Relaxed point defects in CdZn4S5 (I-4)

Each is one defect in a periodic cell, named by the atoms that it adds and removes. Nearby atoms may have rearranged, and its site needn't be the most stable one. Unless it was free, the lattice is the bulk crystal's, which may come from another functional.

S in place of one Zn atom (Cd5S26Zn19, charge +3, atomic moments summing to 0.7 μB), loosely relaxed in r2SCAN:
50
Lattice="0 8.6606 -5.4922 8.6606 0 -5.4922 -4.3303 -4.3303 -8.2382" pbc="T T T"
Zn 1.681 3.475 -16.478
S 4.049 0.176 -15.337
S 2.513 5.273 -15.237
S 0.898 1.825 -15.053
Zn 2.537 0.895 -13.721
Zn -0.845 2.595 -13.736
Cd 4.349 4.387 -13.711
S 1.792 -0.932 -12.473
S -1.85 0.914 -12.49
S 0.053 4.271 -12.357
S 3.416 2.502 -12.311
S 5.249 6.188 -12.231
Zn -3.452 1.777 -11.083
Cd -0.016 0.092 -11.046
Zn 5.066 1.67 -10.97
Zn 1.765 3.456 -10.967
Zn 6.96 5.209 -11.023
Zn 3.287 -1.546 -10.874
Zn -1.469 5.136 -10.876
Zn 3.492 6.976 -10.936
S 6.149 3.367 -9.841
S -2.529 3.428 -9.737
S 2.51 5.258 -9.715
S 4.352 -0.01 -9.58
S 0.965 1.799 -9.518
S 7.712 6.878 -9.538
S -0.909 6.826 -9.438
S -0.94 -1.809 -9.31
Zn -0.807 2.699 -8.385
Zn 7.714 2.625 -8.309
Cd 4.346 4.295 -8.288
Zn 6.037 -0.858 -8.186
Zn 2.659 0.883 -8.201
Zn 0.891 5.959 -8.207
Zn 1.031 -2.707 -8.092
S -2.498 -0.985 -8.142
S -1.809 0.703 -7.019
S 6.812 0.973 -6.969
S 1.877 -0.915 -6.949
S -0.03 4.263 -6.866
S 1.824 7.705 -6.932
S -3.202 -2.4 -6.82
S 3.401 2.526 -6.766
Cd 8.607 -0.032 -5.591
Zn 5.145 1.686 -5.506
Zn 1.696 3.446 -5.511
Cd 0.137 -0.083 -5.372
S 4.322 0.044 -4.075
S 0.911 1.856 -3.983
Zn 2.528 0.741 -2.8

S in place of one Zn atom (Cd5S26Zn19, charge +1, atomic moments summing to 0.7 μB), loosely relaxed in r2SCAN:
50
Lattice="0 8.6606 -5.4922 8.6606 0 -5.4922 -4.3303 -4.3303 -8.2382" pbc="T T T"
Zn 1.681 3.466 -16.48
S 2.583 5.247 -15.26
S 4.219 0.077 -15.199
S 0.892 1.855 -15.006
Zn 2.611 0.874 -13.778
Zn -0.871 2.635 -13.725
Cd 4.366 4.319 -13.716
S 1.799 -0.925 -12.493
S -1.848 0.935 -12.471
S 0.023 4.324 -12.361
S 3.366 2.505 -12.28
S 5.251 6.17 -12.263
S 5.348 -2.528 -12.245
Zn 3.376 -1.608 -10.975
Cd -0.033 0.022 -11.011
Zn -3.5 1.705 -11.01
Zn 1.701 3.459 -10.964
Zn 6.963 5.223 -10.992
Zn 3.461 6.955 -10.997
Zn 5.087 1.755 -10.942
Zn -1.571 5.138 -10.894
S -2.496 3.386 -9.718
S 6.129 3.441 -9.747
S 2.495 5.258 -9.72
S -0.81 -1.983 -9.563
S 4.325 -0.004 -9.616
S 0.912 1.807 -9.502
S -0.918 6.843 -9.485
S 7.731 6.89 -9.534
Zn 7.77 2.689 -8.27
Zn 0.99 -2.7 -8.227
Zn 6.02 -0.857 -8.235
Zn 2.628 0.857 -8.233
Zn -0.849 2.65 -8.248
Cd 4.322 4.345 -8.233
Zn 0.872 6.003 -8.229
S -2.322 -1.096 -7.974
S 1.821 -0.931 -6.979
S 6.807 0.971 -7.012
S 1.815 7.726 -6.965
S -0.008 4.323 -6.858
S -1.829 1.009 -6.834
S 3.388 2.506 -6.777
Cd 8.593 -0.021 -5.603
Zn 5.164 1.687 -5.52
Zn 1.702 3.465 -5.5
Cd 0.051 -0.001 -5.441
S 4.333 -0.005 -4.139
S 0.92 1.857 -4.002
Zn 2.586 0.78 -2.822

Cd in place of one S atom (Cd6S24Zn20, charge +2), relaxed in r2SCAN:
50
Lattice="0 8.6606 -5.4922 8.6606 0 -5.4922 -4.3303 -4.3303 -8.2382" pbc="T T T"
Zn 1.663 3.407 -16.474
S 2.455 5.216 -15.191
S 4.325 -0.001 -15.13
S 0.924 1.8 -14.986
Zn 2.649 0.84 -13.775
Cd 4.325 4.327 -13.775
Zn -0.852 2.637 -13.745
Cd -4.262 4.33 -13.728
S 1.777 -0.924 -12.501
S -1.824 0.961 -12.459
S 0.004 4.33 -12.366
S 3.387 2.484 -12.271
S 5.296 -2.467 -12.247
S 5.242 6.095 -12.212
Zn 3.285 -2.083 -11.291
Zn 5.386 2.074 -11.312
Cd -0.049 -0.024 -10.991
Zn -3.474 1.694 -11.002
Zn 1.714 3.524 -10.998
Zn -1.688 5.139 -10.985
Zn 3.482 6.996 -10.952
Zn 7.019 5.211 -10.937
S -2.522 3.397 -9.723
S 6.184 3.417 -9.69
S 2.519 5.273 -9.73
Cd 4.331 0 -9.616
S 0.914 1.849 -9.566
S -0.95 -1.831 -9.506
S -0.903 6.799 -9.521
S 7.748 6.875 -9.503
Zn -2.655 -0.84 -8.287
Zn 7.858 2.614 -8.263
Zn -0.852 2.687 -8.284
Cd 4.318 4.35 -8.251
Zn 0.802 -2.63 -8.247
Zn 0.901 6 -8.236
Zn 6.395 -1.045 -7.921
Zn 2.249 1.038 -7.939
S 1.831 -0.954 -6.966
S -1.76 0.919 -7.023
S 6.846 0.948 -6.958
S 1.835 7.722 -6.983
S -0.007 4.336 -6.869
S 3.393 2.553 -6.733
Zn 5.149 1.66 -5.499
Zn 1.673 3.529 -5.454
Cd 0.004 -0.001 -5.45
S 4.332 0.007 -4.102
S 0.953 1.826 -4.033
Zn 2.627 0.855 -2.733

Cd in place of one S atom (Cd6S24Zn20, charge +4), loosely relaxed in r2SCAN:
50
Lattice="0 8.6606 -5.4922 8.6606 0 -5.4922 -4.3303 -4.3303 -8.2382" pbc="T T T"
Zn 1.671 3.377 -16.47
S 4.357 -0.02 -15.143
S 2.439 5.176 -15.15
S 0.917 1.8 -14.978
Zn 2.669 0.845 -13.914
Cd 4.471 4.514 -13.898
Zn -0.853 2.648 -13.753
Cd -4.219 4.323 -13.71
S 1.786 -0.925 -12.46
S -1.869 1.004 -12.475
S -0.007 4.342 -12.379
S 3.475 2.536 -12.299
S 5.29 -2.458 -12.201
S 5.262 6.1 -12.167
Zn 3.246 -2.319 -11.362
Zn 5.56 2.2 -11.381
Cd -0.292 -0.086 -10.977
Zn -3.504 1.707 -10.992
Zn 1.691 3.66 -11.027
Zn -1.672 5.147 -10.976
Zn 7.04 5.203 -10.908
Zn 3.49 6.995 -10.935
Cd 2.803 0.641 -10.769
S -2.454 3.365 -9.728
S 6.203 3.424 -9.652
S 2.531 5.29 -9.706
S -0.97 -1.867 -9.452
S 0.963 1.834 -9.55
S -0.905 6.786 -9.503
S 7.748 6.883 -9.493
Zn -2.681 -0.857 -8.26
Zn 7.873 2.591 -8.262
Cd 4.33 4.359 -8.257
Zn 0.807 -2.606 -8.221
Zn -0.909 2.717 -8.174
Zn 0.9 6.006 -8.227
Zn 6.491 -1.08 -7.835
Zn 2.163 1.102 -7.719
S 1.866 -0.959 -6.962
S -1.709 0.877 -7.018
S 1.843 7.716 -6.983
S 6.871 0.944 -6.937
S 0.02 4.332 -6.847
S 3.431 2.6 -6.687
Zn 5.104 1.491 -5.581
Cd 0.037 -0.036 -5.399
Zn 1.676 3.525 -5.417
S 4.334 -0.008 -4.067
S 0.969 1.822 -4.02
Zn 2.621 0.847 -2.721

Cd in place of one S atom (Cd6S24Zn20, charge -2), loosely relaxed in r2SCAN:
50
Lattice="0 8.6606 -5.4922 8.6606 0 -5.4922 -4.3303 -4.3303 -8.2382" pbc="T T T"
Zn 1.717 3.416 -16.536
S 4.249 0.148 -15.33
S 2.349 5.115 -15.072
S 0.909 1.807 -15.033
Zn 2.644 0.851 -13.786
Cd 4.351 4.298 -13.79
Zn -0.817 2.681 -13.706
Cd 4.224 -3.485 -13.58
S 1.728 -0.887 -12.553
S -1.849 0.954 -12.501
S 3.424 2.468 -12.271
S 5.219 6.131 -12.281
S 0.1 4.258 -12.231
Zn 3.25 -2.245 -11.273
Cd 0.028 0.132 -11.054
Zn -3.523 1.855 -11.144
Zn 5.189 1.604 -11.009
Zn 6.991 5.288 -10.984
Zn 3.45 6.925 -10.987
Zn 1.808 3.449 -10.905
Zn -1.411 5.177 -10.664
S 6.124 3.426 -9.828
S -0.751 -1.81 -9.708
S 4.277 -0.125 -9.702
S -2.43 3.341 -9.662
S 7.768 7.052 -9.69
S 2.528 5.272 -9.62
S 0.957 1.828 -9.458
S -0.719 6.863 -9.184
Zn -2.853 -1.323 -8.811
Zn 5.977 -0.888 -8.289
Zn 2.672 0.767 -8.28
Zn 7.728 2.662 -8.325
Zn 0.756 -2.67 -8.155
Cd 4.372 4.256 -8.223
Zn -0.861 2.53 -8.142
Zn 1.034 6.099 -7.949
S 6.678 0.987 -7.1
S -1.888 0.788 -7.003
S 1.798 -0.956 -6.946
S 3.304 2.481 -6.789
S 0.002 4.298 -6.816
S 1.834 7.882 -6.758
Cd -2.938 -2.04 -6.384
Zn 5.111 1.722 -5.553
Cd -0.105 -0.106 -5.469
Zn 1.658 3.432 -5.436
S 4.332 -0.023 -4.17
S 0.907 1.768 -4.001
Zn 2.671 0.796 -2.735

Cd in place of one S atom (Cd6S24Zn20, charge -4), loosely relaxed in r2SCAN:
50
Lattice="0 8.6606 -5.4922 8.6606 0 -5.4922 -4.3303 -4.3303 -8.2382" pbc="T T T"
Zn 1.506 3.468 -16.518
S 2.265 5.255 -15.323
S 0.721 1.762 -15.196
S 4.273 0.035 -15.09
Zn 2.434 0.861 -13.853
Cd 4.15 4.577 -13.878
Cd 4.3 -4.251 -13.693
Zn -0.936 2.499 -13.709
S 1.236 -0.728 -12.806
S 3.269 2.611 -12.523
S -0.014 4.252 -12.42
S -1.869 0.967 -12.304
S 5.211 6.086 -12.148
Zn 4.877 1.243 -11.53
Zn -3.526 1.746 -10.982
Zn 1.655 3.355 -11.008
Zn -1.615 5.159 -11.032
Zn 3.345 6.929 -11.038
Zn 6.958 5.226 -10.878
Zn 4.746 -1.14 -10.625
Cd 2.22 -0.617 -10.511
S -0.837 -1.703 -9.743
S 0.626 1.852 -9.654
S 6.223 3.413 -9.746
S -2.651 3.537 -9.724
S 2.517 5.155 -9.749
S -0.793 6.702 -9.461
S 7.671 6.936 -9.47
Cd 4.461 0.854 -9.09
Zn 5.883 -1.165 -8.406
Zn -2.475 -0.814 -8.448
Zn 0.676 -2.666 -8.303
Zn -0.919 2.82 -8.325
Cd 4.277 4.02 -8.279
Zn 2.151 0.898 -8.181
Zn 7.689 2.63 -8.159
Zn 0.981 5.971 -8.2
S -1.747 1.003 -7.17
S 1.808 7.758 -6.957
S -3.155 -2.465 -6.918
S 1.57 -0.998 -6.863
S 6.785 0.853 -6.936
S -0.045 4.393 -6.822
S 3.019 2.51 -6.658
Zn 5.016 1.699 -5.63
Cd -0.23 0.045 -5.396
Zn 1.585 3.601 -5.269
S 4.188 -0.012 -4.22
S 0.807 1.811 -3.935
Zn 2.615 0.917 -2.737

Cd in place of one S atom (Cd6S24Zn20, charge +1, atomic moments summing to 0.5 μB), relaxed in r2SCAN:
50
Lattice="0 8.6606 -5.4922 8.6606 0 -5.4922 -4.3303 -4.3303 -8.2382" pbc="T T T"
Zn 1.652 3.37 -16.495
S 2.418 5.122 -15.177
S 4.344 0.029 -15.094
S 0.912 1.77 -14.987
Zn 2.647 0.858 -13.731
Zn -0.855 2.617 -13.737
Cd 4.325 4.32 -13.737
S 1.727 -0.947 -12.545
S -1.847 0.928 -12.477
S -0.014 4.304 -12.346
S 5.272 6.178 -12.29
S 5.226 -2.4 -12.171
S 3.463 2.459 -12.214
Zn 3.192 -1.918 -11.085
Zn 5.452 1.939 -11.094
Cd -0.049 -0.035 -11.005
Zn -3.473 1.698 -11.001
Zn 1.738 3.497 -11.01
Zn -1.718 5.17 -10.996
Zn 7.032 5.281 -11
Zn 3.501 6.975 -10.981
Cd 4.338 0.003 -9.691
S -2.532 3.415 -9.73
S 6.253 3.533 -9.691
S 2.547 5.255 -9.732
S 0.883 1.85 -9.591
S -0.958 -1.834 -9.494
S -0.864 6.788 -9.528
S 7.765 6.895 -9.515
Zn -0.852 2.71 -8.3
Cd -4.247 -4.265 -8.187
Zn 0.799 -2.682 -8.25
Zn -2.644 -0.83 -8.234
Zn 7.86 2.666 -8.24
Cd 4.328 4.287 -8.241
Zn 0.928 6.008 -8.242
Zn 6.366 -0.906 -8.063
Zn 2.269 0.877 -8.09
S -1.732 0.963 -7.043
S 1.831 7.734 -6.963
S 1.79 -1.009 -6.939
S 6.89 0.985 -6.931
S 0.015 4.345 -6.886
S 3.347 2.449 -6.812
Cd -0.019 0.01 -5.46
Zn 5.125 1.644 -5.537
Zn 1.684 3.478 -5.49
S 4.32 -0.006 -4.112
S 0.941 1.828 -4.022
Zn 2.626 0.855 -2.733

Cd in place of one S atom (Cd6S24Zn20, charge +3, atomic moments summing to 0.5 μB), relaxed in r2SCAN:
50
Lattice="0 8.6606 -5.4922 8.6606 0 -5.4922 -4.3303 -4.3303 -8.2382" pbc="T T T"
Zn 1.657 3.387 -16.483
S 2.438 5.178 -15.162
S 4.336 -0.011 -15.135
S 0.909 1.804 -14.984
Zn 2.645 0.841 -13.855
Zn -0.863 2.646 -13.752
Cd 4.401 4.417 -13.831
Cd -4.256 4.329 -13.726
S 1.795 -0.9 -12.455
S -1.866 0.99 -12.471
S -0.012 4.344 -12.382
S 3.411 2.496 -12.279
S 5.297 -2.471 -12.235
S 5.248 6.098 -12.19
Zn 3.3 -2.199 -11.281
Zn 5.49 2.135 -11.337
Cd -0.183 -0.047 -11
Zn -3.502 1.706 -10.992
Zn 1.683 3.602 -11.021
Zn -1.684 5.148 -10.98
Zn 7.024 5.206 -10.921
Zn 3.482 6.996 -10.945
Cd 3.177 0.513 -10.493
S -2.488 3.382 -9.725
S 6.189 3.427 -9.665
S 2.517 5.281 -9.719
S 0.956 1.832 -9.586
S -0.961 -1.841 -9.484
S -0.918 6.798 -9.511
S 7.743 6.881 -9.501
Zn -2.67 -0.851 -8.276
Zn 7.863 2.603 -8.26
Cd 4.316 4.358 -8.252
Zn 0.804 -2.606 -8.231
Zn -0.866 2.682 -8.249
Zn 0.888 6.004 -8.235
Zn 6.444 -1.06 -7.869
Zn 2.25 1.059 -7.832
S 1.837 -0.95 -6.951
S -1.734 0.897 -7.028
S 6.842 0.953 -6.951
S 1.83 7.722 -6.988
S -0.005 4.325 -6.868
S 3.416 2.586 -6.701
Zn 5.142 1.604 -5.511
Cd 0.012 -0.01 -5.417
Zn 1.668 3.531 -5.443
S 4.326 0.004 -4.087
S 0.958 1.834 -4.027
Zn 2.618 0.857 -2.728

Cd in place of one S atom (Cd6S24Zn20, charge -1, atomic moments summing to 0.5 μB), relaxed in r2SCAN:
50
Lattice="0 8.6606 -5.4922 8.6606 0 -5.4922 -4.3303 -4.3303 -8.2382" pbc="T T T"
Zn 1.773 3.492 -16.542
S 4.248 0.133 -15.33
S 0.983 1.842 -15.057
S 2.425 5.242 -15.137
Zn 2.658 0.841 -13.772
Cd 4.328 4.32 -13.76
Zn -0.768 2.645 -13.727
S 1.787 -0.899 -12.495
S -1.821 0.965 -12.483
S 3.416 2.466 -12.277
S 0.08 4.26 -12.266
S 5.22 6.143 -12.263
Cd 5.503 -2.183 -11.938
Zn -3.487 1.856 -11.118
Cd 0.01 0.075 -11.017
Zn 5.194 1.635 -11.026
Zn 7.007 5.324 -10.991
Zn 3.443 6.93 -10.984
Zn 3.311 -1.648 -10.851
Zn 1.768 3.408 -10.929
Zn -1.503 5.107 -10.722
S 6.131 3.452 -9.837
S -0.821 -1.858 -9.656
S 2.519 5.227 -9.68
S 7.839 7.116 -9.697
S -2.458 3.313 -9.604
S 4.246 0.075 -9.524
S 0.908 1.817 -9.437
S -0.825 6.836 -9.277
Zn -2.982 -1.452 -8.923
Cd -4.16 -3.809 -8.449
Zn 7.706 2.668 -8.337
Zn 0.788 -2.677 -8.17
Zn 5.96 -0.87 -8.236
Cd 4.375 4.302 -8.234
Zn 2.593 0.884 -8.133
Zn -0.917 2.444 -8.092
Zn 0.95 5.98 -8.1
S 6.715 0.984 -7.074
S -1.947 0.651 -6.976
S 1.782 -0.95 -6.926
S 1.93 7.71 -6.94
S -0.019 4.26 -6.818
S 3.364 2.556 -6.716
Zn 5.173 1.717 -5.515
Cd -0.09 -0.074 -5.448
Zn 1.668 3.464 -5.418
S 4.372 -0.027 -4.182
S 0.906 1.783 -3.996
Zn 2.692 0.777 -2.8

Cd in place of one S atom (Cd6S24Zn20, charge -3, atomic moments summing to 0.5 μB), loosely relaxed in r2SCAN:
50
Lattice="0 8.6606 -5.4922 8.6606 0 -5.4922 -4.3303 -4.3303 -8.2382" pbc="T T T"
Zn 1.719 3.441 -16.54
S 4.227 0.151 -15.349
S 2.357 5.174 -15.129
S 0.921 1.82 -15.041
Zn 2.655 0.849 -13.79
Cd 4.337 4.321 -13.84
Zn -0.811 2.671 -13.704
Cd 4.333 -3.567 -13.526
S 1.656 -0.858 -12.585
S -1.851 0.965 -12.475
S 3.472 2.46 -12.299
S 0.151 4.224 -12.257
S 5.23 6.118 -12.293
Zn 3.268 -2.084 -11.313
Zn -3.53 1.869 -11.133
Cd 0.003 0.122 -11.006
Zn 5.214 1.556 -11.015
Zn 6.985 5.262 -10.972
Zn 3.471 6.922 -11.003
Zn 1.847 3.41 -10.94
Zn -1.498 5.117 -10.814
S 6.119 3.395 -9.82
S -0.791 -1.81 -9.671
S 2.551 5.247 -9.665
S 7.749 7.029 -9.685
S 4.233 -0.038 -9.607
S -2.429 3.314 -9.645
S 0.964 1.843 -9.458
S -0.741 6.787 -9.21
Zn -2.949 -1.35 -8.784
Zn 5.983 -0.888 -8.308
Zn 7.712 2.64 -8.299
Zn 0.762 -2.68 -8.168
Zn 2.635 0.804 -8.2
Cd 4.38 4.263 -8.224
Zn -0.831 2.571 -8.113
Zn 1.054 6.074 -7.999
S 6.704 0.947 -7.08
S -1.828 0.834 -7
S 1.779 -0.97 -6.916
S 0.029 4.326 -6.793
S 1.871 7.829 -6.804
S 3.303 2.517 -6.749
Cd -2.969 -1.938 -6.354
Zn 5.13 1.698 -5.573
Cd -0.133 -0.135 -5.44
Zn 1.656 3.445 -5.394
S 4.32 -0.017 -4.173
S 0.892 1.762 -3.993
Zn 2.662 0.806 -2.728

Zn in place of one S atom (Cd5S24Zn21, charge +2), relaxed in r2SCAN:
50
Lattice="0 8.6606 -5.4922 8.6606 0 -5.4922 -4.3303 -4.3303 -8.2382" pbc="T T T"
Zn 1.672 3.421 -16.471
S 2.469 5.226 -15.184
S 4.325 -0.002 -15.129
S 0.928 1.808 -14.986
Zn 2.649 0.842 -13.771
Cd 4.328 4.31 -13.765
Zn -0.852 2.638 -13.743
Cd -4.276 4.336 -13.726
S 1.777 -0.92 -12.495
S -1.825 0.954 -12.466
S 0.003 4.333 -12.363
S 3.388 2.474 -12.253
S 5.287 -2.462 -12.236
S 5.237 6.105 -12.227
Zn 3.29 -2.046 -11.264
Zn 5.379 2.04 -11.293
Cd -0.051 -0.023 -10.989
Zn -3.473 1.692 -11.006
Zn 1.708 3.524 -10.991
Zn -1.692 5.138 -10.984
Zn 7.006 5.209 -10.949
Zn 3.486 6.997 -10.949
S -2.517 3.39 -9.721
S 6.177 3.412 -9.693
S 2.518 5.277 -9.729
Zn 4.324 -0.009 -9.609
S 0.92 1.843 -9.563
S -0.947 -1.832 -9.503
S -0.904 6.806 -9.534
S 7.743 6.868 -9.507
Zn -2.656 -0.846 -8.285
Zn 7.854 2.615 -8.265
Zn -0.847 2.684 -8.278
Zn 0.808 -2.632 -8.244
Cd 4.32 4.359 -8.25
Zn 0.897 6.006 -8.239
Zn 6.373 -1.033 -7.957
Zn 2.282 1.025 -7.962
S 1.846 -0.955 -6.974
S -1.762 0.914 -7.021
S 6.834 0.946 -6.97
S 1.829 7.723 -6.977
S -0.007 4.339 -6.869
S 3.4 2.551 -6.745
Cd 0.017 -0.001 -5.461
Zn 5.15 1.662 -5.498
Zn 1.673 3.519 -5.463
S 4.335 0.01 -4.097
S 0.952 1.826 -4.032
Zn 2.625 0.855 -2.73

Zn in place of one S atom (Cd5S24Zn21, charge +4), relaxed in r2SCAN:
50
Lattice="0 8.6606 -5.4922 8.6606 0 -5.4922 -4.3303 -4.3303 -8.2382" pbc="T T T"
Zn 1.68 3.386 -16.472
S 2.446 5.191 -15.165
S 4.393 -0.04 -15.15
S 0.922 1.807 -14.98
Zn 2.701 0.852 -13.974
Cd 4.455 4.527 -13.896
Zn -0.836 2.647 -13.735
Cd -4.215 4.334 -13.676
S -1.86 0.989 -12.48
S 1.803 -0.864 -12.432
S -0.006 4.342 -12.354
S 3.478 2.505 -12.272
S 5.307 -2.455 -12.17
S 5.267 6.092 -12.161
Zn 3.274 -2.209 -11.311
Zn 5.54 2.119 -11.33
Zn 2.313 0.917 -11.166
Cd -0.37 -0.158 -10.952
Zn -3.5 1.699 -11.004
Zn 1.708 3.71 -11.005
Zn -1.663 5.154 -10.931
Zn 7.053 5.182 -10.917
Zn 3.505 7.006 -10.927
S -2.481 3.36 -9.726
S 6.218 3.404 -9.658
S 2.557 5.305 -9.677
S 0.984 1.806 -9.585
S -0.892 6.8 -9.476
S 7.746 6.868 -9.497
S -0.986 -1.915 -9.41
Zn 7.874 2.575 -8.255
Cd 4.356 4.339 -8.251
Zn 0.831 -2.625 -8.213
Zn -2.671 -0.857 -8.218
Zn -0.938 2.711 -8.187
Zn 0.907 6.005 -8.206
Zn 6.492 -1.07 -7.816
Zn 2.213 1.058 -7.804
S 1.88 -0.967 -6.963
S -1.689 0.877 -7.007
S 6.874 0.95 -6.908
S 0.03 4.303 -6.861
S 1.842 7.701 -6.947
S 3.413 2.58 -6.71
Zn 5.08 1.492 -5.591
Cd 0.06 -0.043 -5.403
Zn 1.676 3.5 -5.414
S 4.34 0.004 -4.058
S 0.977 1.806 -4.002
Zn 2.615 0.809 -2.699

Zn in place of one S atom (Cd5S24Zn21, charge -2), relaxed in r2SCAN:
50
Lattice="0 8.6606 -5.4922 8.6606 0 -5.4922 -4.3303 -4.3303 -8.2382" pbc="T T T"
Zn 1.714 3.403 -16.528
S 4.277 0.104 -15.276
S 2.351 5.112 -15.077
S 0.893 1.799 -15.019
Zn 2.638 0.846 -13.771
Cd 4.345 4.288 -13.78
Zn -0.837 2.706 -13.699
Cd 4.178 -3.5 -13.579
S 1.784 -0.918 -12.521
S -1.839 0.952 -12.499
S 3.416 2.469 -12.255
S 5.23 6.135 -12.288
S 0.046 4.298 -12.226
Zn 3.381 -2.236 -11.199
Cd 0.042 0.1 -11.063
Zn -3.521 1.814 -11.109
Zn 5.198 1.573 -11.03
Zn 6.988 5.275 -10.981
Zn 3.461 6.941 -10.998
Zn 1.765 3.469 -10.932
Zn -1.558 5.243 -10.688
S 6.13 3.402 -9.832
S -0.782 -1.8 -9.682
S 4.28 -0.159 -9.725
S -2.44 3.337 -9.656
S 7.769 7.016 -9.663
S 2.525 5.282 -9.641
S 0.961 1.827 -9.476
S -0.739 6.883 -9.242
Zn -2.753 -1.174 -8.572
Zn 5.985 -0.889 -8.306
Zn 2.677 0.766 -8.298
Zn 7.756 2.669 -8.33
Zn 0.752 -2.668 -8.161
Zn -0.849 2.545 -8.159
Cd 4.369 4.261 -8.241
Zn 1.014 6.12 -7.996
S 6.68 0.992 -7.115
S 1.806 -0.952 -6.958
S -1.863 0.795 -7.029
S 3.321 2.477 -6.795
S 0.006 4.318 -6.833
S 1.803 7.894 -6.767
Zn -3.013 -2.24 -6.491
Cd -0.085 -0.08 -5.492
Zn 5.128 1.731 -5.539
Zn 1.666 3.445 -5.455
S 4.332 -0.015 -4.16
S 0.917 1.778 -4.019
Zn 2.663 0.814 -2.728

Zn in place of one S atom (Cd5S24Zn21, charge -4), loosely relaxed in r2SCAN:
50
Lattice="0 8.6606 -5.4922 8.6606 0 -5.4922 -4.3303 -4.3303 -8.2382" pbc="T T T"
Zn 1.74 3.475 -16.516
S 4.253 0.095 -15.298
S 2.384 5.242 -15.153
S 0.947 1.816 -15.046
Cd 4.345 4.357 -13.859
Zn 2.668 0.835 -13.778
Zn -0.814 2.656 -13.758
S 1.715 -0.863 -12.527
S -1.845 0.984 -12.451
S 3.488 2.476 -12.307
S 0.161 4.211 -12.324
S 5.209 6.13 -12.269
Zn 5.735 -1.717 -11.695
Zn -1.867 4.945 -11.261
Zn 3.475 -1.932 -11.24
Zn -3.568 1.822 -11.094
Cd 0.014 0.104 -10.982
Zn 5.23 1.566 -11.006
Zn 1.833 3.421 -10.972
Zn 3.454 6.955 -10.991
Zn 6.941 5.247 -10.936
S 6.139 3.376 -9.76
S -2.454 3.299 -9.66
S 2.539 5.249 -9.678
S 7.721 6.982 -9.652
S -0.839 -1.785 -9.63
S 4.258 0.076 -9.488
S 0.968 1.878 -9.458
S -0.856 6.742 -9.278
Zn -2.918 -1.213 -8.473
Zn 0.769 -2.654 -8.192
Zn 6.035 -0.814 -8.225
Zn 7.744 2.581 -8.235
Cd 4.365 4.276 -8.228
Zn 2.63 0.89 -8.138
Zn -0.794 2.712 -8.139
Zn 0.961 6.129 -8.077
Cd -3.92 -3.611 -7.677
S -1.766 1.006 -7.015
S 1.772 -0.933 -6.914
S 6.872 0.908 -6.931
S 1.892 7.812 -6.886
S 0.048 4.396 -6.76
S 3.348 2.558 -6.675
Zn 5.228 1.696 -5.556
Cd -0.215 -0.193 -5.465
Zn 1.653 3.466 -5.358
S 4.337 0.005 -4.158
S 0.881 1.737 -4.021
Zn 2.656 0.853 -2.736

Zn in place of one S atom (Cd5S24Zn21, charge +1, atomic moments summing to 0.5 μB), relaxed in r2SCAN:
50
Lattice="0 8.6606 -5.4922 8.6606 0 -5.4922 -4.3303 -4.3303 -8.2382" pbc="T T T"
Zn 1.656 3.374 -16.494
S 2.423 5.125 -15.17
S 4.337 0.035 -15.087
S 0.919 1.775 -14.976
Zn 2.642 0.848 -13.701
Zn -0.856 2.623 -13.734
Cd 4.323 4.297 -13.729
S 1.751 -0.957 -12.501
S -1.852 0.928 -12.484
S -0.019 4.307 -12.331
S 5.263 6.182 -12.31
S 5.223 -2.408 -12.172
S 3.464 2.449 -12.195
Zn 3.239 -1.868 -11.006
Cd -0.065 -0.042 -11.007
Zn -3.481 1.699 -11.005
Zn 5.426 1.87 -11.035
Zn 1.737 3.487 -11
Zn -1.733 5.174 -10.984
Zn 7.021 5.274 -11.027
Zn 3.509 6.973 -10.98
Zn 4.345 -0.009 -9.77
S -2.528 3.404 -9.726
S 6.244 3.526 -9.707
S 2.535 5.262 -9.733
S 0.893 1.828 -9.583
S -0.969 -1.835 -9.485
S -0.891 6.821 -9.539
S 7.755 6.886 -9.53
Zn -0.854 2.692 -8.288
Zn 7.861 2.689 -8.251
Zn 0.909 6.032 -8.253
Cd -4.272 -4.255 -8.193
Zn 0.792 -2.692 -8.249
Zn -2.655 -0.828 -8.22
Cd 4.335 4.304 -8.248
Zn 6.314 -0.876 -8.089
Zn 2.325 0.868 -8.118
S 1.821 -1.01 -6.968
S -1.743 0.957 -7.021
S 6.876 0.998 -6.958
S 1.822 7.74 -6.958
S 0.024 4.346 -6.897
S 3.376 2.446 -6.823
Cd 0.016 0.011 -5.487
Zn 5.148 1.655 -5.521
Zn 1.701 3.471 -5.508
S 4.322 -0.002 -4.112
S 0.944 1.832 -4.03
Zn 2.623 0.857 -2.733

Zn in place of one S atom (Cd5S24Zn21, charge +3, atomic moments summing to 0.5 μB), relaxed in r2SCAN:
50
Lattice="0 8.6606 -5.4922 8.6606 0 -5.4922 -4.3303 -4.3303 -8.2382" pbc="T T T"
Zn 1.676 3.431 -16.485
S 2.459 5.216 -15.166
S 4.343 -0.02 -15.134
S 0.915 1.831 -14.995
Zn 2.639 0.837 -13.886
Cd 4.402 4.416 -13.832
Zn -0.863 2.646 -13.746
Cd -4.256 4.354 -13.676
S -1.88 0.969 -12.5
S 1.772 -0.862 -12.44
S -0.024 4.344 -12.365
S 5.274 -2.445 -12.184
S 3.407 2.45 -12.244
S 5.255 6.086 -12.18
Zn 5.474 2.076 -11.295
Zn 3.327 -1.998 -11.159
Cd -0.246 -0.074 -10.992
Zn -3.504 1.691 -11.006
Zn 1.673 3.609 -11.012
Zn -1.694 5.159 -10.957
Zn 7.037 5.187 -10.923
Zn 3.488 6.993 -10.94
Zn 2.845 0.65 -10.739
S -2.49 3.364 -9.725
S 6.193 3.412 -9.663
S 2.524 5.276 -9.713
S 0.968 1.8 -9.61
S -0.966 -1.858 -9.455
S -0.904 6.805 -9.502
S 7.737 6.871 -9.499
Zn 7.863 2.59 -8.257
Zn 0.821 -2.623 -8.223
Zn -2.679 -0.859 -8.247
Zn -0.88 2.675 -8.237
Cd 4.33 4.358 -8.246
Zn 0.899 6.011 -8.226
Zn 6.455 -1.067 -7.856
Zn 2.344 0.984 -7.943
S 1.857 -0.962 -6.96
S -1.73 0.89 -7.016
S 1.818 7.73 -6.963
S 6.852 0.946 -6.933
S 0.003 4.315 -6.882
S 3.416 2.549 -6.741
Zn 5.133 1.597 -5.523
Zn 1.67 3.489 -5.475
Cd 0.041 -0.016 -5.431
S 4.326 0.013 -4.085
S 0.963 1.824 -4.021
Zn 2.619 0.848 -2.715
